Relaxed structures: F-43m CdS(110) on Fd-3m Lu2Ti2O7(110)

3 cells of CdS(110) on 1 of Lu2Ti2O7(110), with [1-1-2] along [1-10]; the film is strained by −2.1% and −2.1% in the plane and +2.4% along its normal. The learned potential PET-MAD placed the film on the substrate, for up to three pairs of terminations. DFT then relaxed up to 6 Å on each side of the interface, with the rest of the substrate held and the rest of the film rigid, and the same atoms of each slab alone.

The interface (33 Cd, 24 Lu, 84 O, 33 S and 24 Ti atoms), relaxed in r2SCAN+rVV10:
198
Lattice="7.0265 0 0 0 9.937 0 0 0 60.48" pbc="T T F"
O 1.916 7.409 7.919
O 5.103 7.409 7.915
Ti 3.511 8.386 8.213
Lu 7.025 8.839 8.248
O 2.132 9.895 8.389
O 4.899 9.895 8.392
O 0.001 0.979 9.354
O 3.514 1.992 9.725
O 7.024 4.833 9.735
Ti 1.836 1.094 9.833
Ti 5.19 1.095 9.832
O 3.51 5.107 9.854
Lu 1.76 6.287 9.892
Lu 5.262 6.286 9.893
O 3.513 7.898 9.936
O 7.024 7.701 9.956
O 1.466 2.564 11.161
O 5.559 2.562 11.167
Lu 3.515 3.628 11.32
Ti 0 3.838 11.293
O 1.921 9.927 11.282
O 5.104 9.928 11.281
Ti 3.514 8.68 11.761
O 1.419 5.017 11.927
O 5.603 5.015 11.923
Lu 0.001 8.559 11.866
O 2.077 7.5 11.995
O 4.949 7.501 11.998
O 3.513 2.57 13.311
O 3.51 9.61 13.348
O 7.024 0.06 13.435
Lu 1.696 1.398 13.366
Lu 5.332 1.404 13.362
O 0 2.934 13.356
O 3.515 5.457 13.438
Ti 1.768 6.138 13.409
Ti 5.266 6.137 13.41
O 0.001 7.045 13.431
O 1.467 4.968 14.867
O 5.559 4.968 14.867
O 2.046 7.453 14.867
O 4.981 7.453 14.867
Ti 0 3.726 15.157
Lu 3.513 3.726 15.157
Lu 0 8.695 15.157
Ti 3.513 8.695 15.157
O 2.046 0 15.446
O 4.981 0 15.446
O 1.467 2.484 15.446
O 5.559 2.484 15.446
O 0 0.409 16.913
Ti 1.757 1.242 16.913
Ti 5.27 1.242 16.913
O 3.513 2.075 16.913
O 0 4.559 16.913
O 3.513 4.968 16.913
Lu 1.757 6.211 16.913
Lu 5.27 6.211 16.913
O 0 7.453 16.913
O 3.513 7.862 16.913
O 2.046 0 18.381
O 4.981 0 18.381
O 1.467 2.484 18.381
O 5.559 2.484 18.381
Ti 0 3.726 18.67
Lu 3.513 3.726 18.67
Lu 0 8.695 18.67
Ti 3.513 8.695 18.67
O 1.467 4.968 18.959
O 5.559 4.968 18.959
O 2.046 7.453 18.959
O 4.981 7.453 18.959
O 0 0 20.427
Lu 1.757 1.242 20.427
Lu 5.27 1.242 20.427
O 3.513 2.484 20.427
O 0 2.893 20.427
O 3.513 5.378 20.427
Ti 1.757 6.211 20.427
Ti 5.27 6.211 20.427
O 0 7.044 20.427
O 3.513 9.528 20.427
O 1.467 4.968 21.894
O 5.559 4.968 21.894
O 2.046 7.453 21.894
O 4.981 7.453 21.894
Ti 0 3.726 22.183
Lu 3.513 3.726 22.183
Lu 0 8.695 22.183
Ti 3.513 8.695 22.183
O 2.046 0 22.473
O 4.981 0 22.473
O 1.467 2.484 22.473
O 5.559 2.484 22.473
O 0.003 0.471 23.891
Ti 1.75 1.181 23.916
Ti 5.282 1.178 23.915
O 3.518 2.1 23.895
O 3.507 5.048 23.868
Lu 1.782 6.322 23.865
O 0.04 4.619 23.983
Lu 5.169 6.414 24.011
O 0 7.526 24.004
O 3.484 7.879 23.971
O 1.449 2.531 25.346
O 5.596 2.529 25.333
O 2.108 0.042 25.383
O 4.945 0.052 25.401
Lu 3.531 3.618 25.444
Ti 7.018 3.704 25.598
O 1.6 4.965 26.034
O 5.424 4.976 25.979
Lu 7.022 8.606 25.987
Ti 3.532 8.836 26.029
O 4.991 7.539 26.111
O 2.033 7.556 26.203
Lu 1.772 1.364 27.321
O 3.55 2.756 27.3
O 0.019 0.189 27.383
Lu 5.285 1.36 27.384
O 7.012 2.927 27.41
Ti 1.684 6.116 27.416
Ti 5.349 6.051 27.466
O 7.013 6.969 27.562
O 3.522 9.836 27.573
O 3.496 5.884 27.9
O 5.663 4.883 28.832
O 1.317 4.976 28.997
Lu 3.599 3.904 29.066
O 1.752 2.442 29.23
Ti 0.191 3.452 29.171
O 5.282 2.414 29.345
S 5.755 9.121 30.948
S 3.401 5.862 31.194
Cd 5.309 1.566 31.342
Cd 0.994 5.555 31.49
Cd 3.56 8.307 31.603
S 0.215 3.19 31.71
Cd 1.756 2.004 33.244
S 2.026 9.396 33.236
S 4.157 2.634 33.327
Cd 6.597 8.749 33.283
Cd 4.421 5.125 33.379
S 6.667 6.247 33.462
Cd 5.375 1.974 35.437
S 3.179 6.068 35.406
Cd 3.066 8.599 35.431
S 5.467 9.402 35.435
S 0.741 2.745 35.467
Cd 0.795 5.26 35.477
Cd 1.9 1.973 37.555
S 4.292 2.765 37.553
Cd 4.242 5.285 37.555
S 6.634 6.077 37.553
Cd 6.584 8.597 37.555
S 1.949 9.39 37.553
Cd 5.413 1.973 39.676
S 0.778 2.765 39.675
Cd 0.729 5.285 39.676
S 3.12 6.077 39.675
Cd 3.071 8.597 39.676
S 5.463 9.39 39.675
Cd 1.9 1.973 41.798
S 4.292 2.765 41.796
Cd 4.242 5.285 41.798
S 6.634 6.077 41.796
Cd 6.584 8.597 41.798
S 1.949 9.39 41.796
Cd 5.413 1.973 43.92
S 0.778 2.765 43.918
Cd 0.729 5.285 43.92
S 3.12 6.077 43.918
Cd 3.071 8.597 43.92
S 5.463 9.39 43.918
Cd 1.9 1.973 46.041
S 4.292 2.765 46.039
Cd 4.242 5.285 46.041
S 6.634 6.077 46.039
Cd 6.584 8.597 46.041
S 1.949 9.39 46.039
Cd 5.454 1.947 48.104
Cd 0.77 5.259 48.104
Cd 3.112 8.571 48.104
S 0.819 2.74 48.195
S 3.161 6.052 48.195
S 5.503 9.365 48.195
S 4.301 2.761 50.203
S 6.643 6.073 50.203
S 1.959 9.386 50.203
Cd 1.914 1.965 50.391
Cd 4.256 5.278 50.391
Cd 6.598 8.59 50.391
Cd 5.777 1.719 51.886
Cd 1.093 5.031 51.886
Cd 3.435 8.344 51.886
S 0.896 2.686 52.56
S 3.239 5.999 52.56
S 5.581 9.311 52.56

The strained slab of F-43m CdS(110) alone (33 Cd and 33 S atoms), relaxed in r2SCAN+rVV10:
66
Lattice="7.0265 0 0 0 9.937 0 0 0 34.56" pbc="T T F"
S 0.899 2.696 6.517
S 3.241 6.009 6.517
S 5.583 9.321 6.517
Cd 5.779 1.729 7.19
Cd 1.095 5.042 7.19
Cd 3.437 8.354 7.19
Cd 1.916 1.976 8.686
Cd 4.258 5.288 8.686
Cd 6.6 8.6 8.686
S 4.303 2.771 8.874
S 6.646 6.084 8.874
S 1.961 9.396 8.874
S 0.821 2.75 10.883
S 3.164 6.062 10.883
S 5.506 9.375 10.883
Cd 5.457 1.956 10.971
Cd 0.773 5.269 10.971
Cd 3.115 8.581 10.971
Cd 1.902 1.983 13.038
S 4.293 2.776 13.036
Cd 4.244 5.295 13.038
S 6.636 6.088 13.036
Cd 6.586 8.608 13.038
S 1.951 9.4 13.036
Cd 5.415 1.983 15.159
S 0.78 2.776 15.158
Cd 0.731 5.295 15.159
S 3.122 6.088 15.158
Cd 3.073 8.608 15.159
S 5.465 9.4 15.158
Cd 1.902 1.983 17.281
S 4.293 2.776 17.279
Cd 4.244 5.295 17.281
S 6.636 6.088 17.279
Cd 6.586 8.608 17.281
S 1.951 9.4 17.279
Cd 5.415 1.983 19.402
S 0.78 2.776 19.401
Cd 0.731 5.295 19.402
S 3.122 6.088 19.401
Cd 3.073 8.608 19.402
S 5.465 9.4 19.401
Cd 1.902 1.983 21.524
S 4.293 2.776 21.522
Cd 4.244 5.295 21.524
S 6.636 6.088 21.522
Cd 6.586 8.608 21.524
S 1.951 9.4 21.522
Cd 5.456 1.957 23.587
Cd 0.772 5.269 23.587
Cd 3.114 8.582 23.587
S 0.821 2.75 23.678
S 3.163 6.063 23.678
S 5.505 9.375 23.678
S 4.303 2.771 25.685
S 6.645 6.084 25.685
S 1.961 9.396 25.685
Cd 1.916 1.976 25.874
Cd 4.258 5.288 25.874
Cd 6.6 8.6 25.874
Cd 5.779 1.73 27.369
Cd 1.095 5.042 27.369
Cd 3.437 8.354 27.369
S 0.898 2.697 28.043
S 3.24 6.009 28.043
S 5.583 9.322 28.043
